Relaxed structures: GaVO4

In GaVO4, every V atom was replaced by Nb or Ta. Each began in the structure of GaVO4, and the atoms and the lattice relaxed within its symmetry.

GaVO4 (I-4), relaxed in PBEsol+U (Quantum ESPRESSO):
{"group": "I-4", "cell": {"a": 5.407, "c": 8.055}, "sites": [["Ga", "2a", 0, 0, 0], ["O", "8g", 0.0977, 0.2599, 0.8707], ["V", "2d", 0, 0.5, 0.75]]}

GaVO4 (I-4), relaxed in mBEEF (VASP):
{"group": "I-4", "cell": {"a": 5.483, "c": 7.986}, "sites": [["Ga", "2a", 0, 0, 0], ["O", "8g", 0.0863, 0.2598, 0.8711], ["V", "2d", 0, 0.5, 0.75]]}

GaNbO4 (I-4), relaxed in mBEEF (VASP):
{"group": "I-4", "cell": {"a": 5.917, "c": 8.353}, "sites": [["Ga", "2a", 0, 0, 0], ["Nb", "2d", 0, 0.5, 0.75], ["O", "8g", 0.0287, 0.2498, 0.8756]]}

GaTaO4 (F-43m), relaxed in PBEsol+U (Quantum ESPRESSO):
{"group": "F-43m", "cell": {"a": 8.449}, "sites": [["Ga", "4a", 0, 0, 0], ["O", "16e", 0.1243, 0.1243, 0.1243], ["Ta", "4c", 0.25, 0.25, 0.25]]}

GaNbO4 (I-4), held on the lattice of GaVO4, relaxed in PBEsol+U (Quantum ESPRESSO):
{"group": "I-4", "cell": {"a": 5.402, "c": 8.057}, "sites": [["Ga", "2a", 0, 0, 0], ["Nb", "2d", 0, 0.5, 0.75], ["O", "8g", 0.1319, 0.2498, 0.8766]]}

GaNbO4 (I-4), held on the lattice of GaVO4, relaxed in mBEEF (VASP):
{"group": "I-4", "cell": {"a": 5.483, "c": 7.986}, "sites": [["Ga", "2a", 0, 0, 0], ["Nb", "2d", 0, 0.5, 0.75], ["O", "8g", 0.1194, 0.2507, 0.8771]]}
